Relaxed structures from a DFT study of a free-standing (110) film of 8 cation layers cut from monoclinic (P21/c) HfO2; 1×2 cell, bare

They can include metastable forms, forms that only their symmetry keeps from distorting, and reference structures, such as a clean host or a free molecule. Many lattices were held, and may come from another functional. Learned potentials proposed many of the starting structures, and made any amorphous part.

A film (32 Hf and 64 O atoms), relaxed in r2SCAN+rVV10:
96
Lattice="5.2489 0 0 -1.6447 14.4307 0 0 0 26.9" pbc="T T F"
O 0.514 1.988 7.046
O 3.264 2.097 6.984
O -0.308 9.203 7.046
O 2.442 9.313 6.984
O 2.11 6.375 7.119
O 1.287 13.59 7.119
Hf 4.597 3.668 7.366
O -0.56 5.738 7.353
Hf 3.774 10.884 7.366
O -1.382 12.954 7.353
Hf 4.475 0.367 7.495
Hf 3.652 7.583 7.495
O 1.02 3.994 8.452
O 0.198 11.209 8.452
Hf 1.954 2.177 8.605
Hf 1.132 9.393 8.605
Hf 1.108 6.014 8.766
Hf 0.285 13.229 8.766
O 3.628 3.507 9.022
O 2.806 10.722 9.022
O 0.672 0.474 9.085
O -0.15 7.69 9.085
O 3.318 0.555 9.2
O 2.496 7.77 9.2
O 2.316 5.573 10.506
O 1.493 12.788 10.506
O -0.314 5.479 10.591
O -1.136 12.695 10.591
O 1.922 2.641 10.672
O 1.1 9.856 10.672
Hf 4.568 0.026 10.841
Hf 3.746 7.241 10.841
Hf 3.642 3.853 11.043
Hf 2.82 11.068 11.043
O 4.545 2.038 11.283
O 3.723 9.254 11.283
O 1.06 0.312 11.99
O 0.237 7.528 11.99
Hf 1.094 5.71 12.276
Hf 0.271 12.925 12.276
Hf 1.032 2.302 12.46
Hf 0.21 9.518 12.46
O 2.86 6.873 12.616
O 2.038 14.088 12.616
O -0.194 4.063 12.725
O -1.017 11.278 12.725
O 2.423 4.004 12.775
O 1.601 11.22 12.775
O 2.318 1.829 14.126
O 1.496 9.044 14.126
O 4.936 1.77 14.175
O 4.114 8.986 14.175
O 1.059 6.176 14.284
O 0.237 13.391 14.284
Hf 3.71 3.531 14.44
Hf 2.887 10.746 14.44
Hf 3.648 0.123 14.624
Hf 2.826 7.339 14.624
O 3.682 5.521 14.91
O 2.86 12.736 14.91
O 0.196 3.795 15.618
O -0.626 11.01 15.618
Hf 1.1 1.981 15.858
Hf 0.278 9.196 15.858
Hf 0.174 5.808 16.059
Hf -0.649 13.023 16.059
O 2.819 3.193 16.228
O 1.997 10.409 16.228
O 5.056 0.354 16.309
O 4.234 7.569 16.309
O 2.427 0.26 16.394
O 1.604 7.476 16.394
O 1.423 5.278 17.7
O 0.601 12.494 17.7
O 4.07 5.36 17.815
O 3.247 12.575 17.815
O 1.115 2.325 17.879
O 0.293 9.541 17.879
Hf 2.812 7.035 18.133
Hf 1.99 14.251 18.133
Hf 2.788 3.656 18.295
Hf 1.965 10.872 18.295
O 3.723 1.84 18.447
O 2.9 9.055 18.447
Hf 0.267 5.466 19.405
Hf -0.555 12.682 19.405
O 0.053 0.095 19.547
Hf 0.146 2.165 19.535
O -0.77 7.31 19.547
Hf -0.677 9.38 19.535
O 1.81 6.674 19.78
O 0.988 13.889 19.78
O 1.478 3.736 19.916
O 4.228 3.846 19.854
O 0.656 10.952 19.916
O 3.406 11.061 19.854
